Relaxed crystal structures

Al4GeAs3 (P-43m), relaxed in r2SCAN:
{"group": "P-43m", "cell": {"a": 5.708}, "sites": [["Ge", "1a", 0, 0, 0], ["As", "3c", 0, 0.5, 0.5], ["Al", "4e", 0.2496, 0.2496, 0.2496]]}

Al4GeAs2Se (P-42m), relaxed in r2SCAN:
{"group": "P-42m", "cell": {"a": 5.695, "c": 5.75}, "sites": [["Ge", "1a", 0, 0, 0], ["Se", "1d", 0.5, 0.5, 0], ["As", "2f", 0.5, 0, 0.5], ["Al", "4n", 0.2386, 0.2386, 0.2531]]}

V4CAs3 (P63/mmc), relaxed in r2SCAN:
{"group": "P6_3/mmc", "cell": {"a": 3.187, "c": 24.234}, "sites": [["C", "2a", 0, 0, 0], ["V", "4f", "1/3", "2/3", 0.0411], ["As", "4f", "2/3", "1/3", 0.1144], ["V", "4f", "1/3", "2/3", 0.1811], ["As", "2d", "2/3", "1/3", 0.25]]}

V4CAs3 (P63/mmc), relaxed in PBEsol:
{"group": "P6_3/mmc", "cell": {"a": 3.146, "c": 24.264}, "sites": [["C", "2a", 0, 0, 0], ["V", "4f", "1/3", "2/3", 0.0412], ["As", "4f", "2/3", "1/3", 0.114], ["V", "4f", "1/3", "2/3", 0.1812], ["As", "2d", "2/3", "1/3", 0.25]]}

Ti4SiAs3 (P-6m2), relaxed in r2SCAN:
{"group": "P-6m2", "cell": {"a": 3.622, "c": 12.119}, "sites": [["Si", "1e", "2/3", "1/3", 0], ["Ti", "2h", "1/3", "2/3", 0.1295], ["As", "2g", 0, 0, 0.2485], ["Ti", "2i", "2/3", "1/3", 0.3692], ["As", "1d", "1/3", "2/3", 0.5]]}

Nb4CAs3 (P63/mmc), relaxed in r2SCAN:
{"group": "P6_3/mmc", "cell": {"a": 3.395, "c": 25.587}, "sites": [["C", "2a", 0, 0, 0], ["Nb", "4f", "1/3", "2/3", 0.0429], ["As", "4f", "2/3", "1/3", 0.1155], ["Nb", "4f", "1/3", "2/3", 0.1817], ["As", "2d", "2/3", "1/3", 0.25]]}

Ti4CAs3 (P63/mmc), relaxed in r2SCAN:
{"group": "P6_3/mmc", "cell": {"a": 3.376, "c": 24.755}, "sites": [["C", "2a", 0, 0, 0], ["Ti", "4f", "1/3", "2/3", 0.0444], ["As", "4f", "2/3", "1/3", 0.1156], ["Ti", "4f", "1/3", "2/3", 0.1821], ["As", "2b", 0, 0, 0.25]]}

Nb4BAs3 (P63/mmc), relaxed in PBEsol:
{"group": "P6_3/mmc", "cell": {"a": 3.369, "c": 25.776}, "sites": [["B", "2a", 0, 0, 0], ["Nb", "4f", "1/3", "2/3", 0.0464], ["As", "4f", "2/3", "1/3", 0.1164], ["Nb", "4f", "1/3", "2/3", 0.1825], ["As", "2d", "2/3", "1/3", 0.25]]}

Nb4As3N (P63/mmc), relaxed in r2SCAN:
{"group": "P6_3/mmc", "cell": {"a": 3.418, "c": 25.159}, "sites": [["N", "2a", 0, 0, 0], ["Nb", "4f", "1/3", "2/3", 0.0404], ["As", "4f", "2/3", "1/3", 0.1143], ["Nb", "4f", "1/3", "2/3", 0.1811], ["As", "2d", "2/3", "1/3", 0.25]]}

BaBe4As3 (P4/mmm), relaxed in PBEsol:
{"group": "P4/mmm", "cell": {"a": 3.904, "c": 8.81}, "sites": [["Ba", "1a", 0, 0, 0], ["Be", "4i", 0, 0.5, 0.3556], ["As", "1b", 0, 0, 0.5], ["As", "2h", 0.5, 0.5, 0.2193]]}
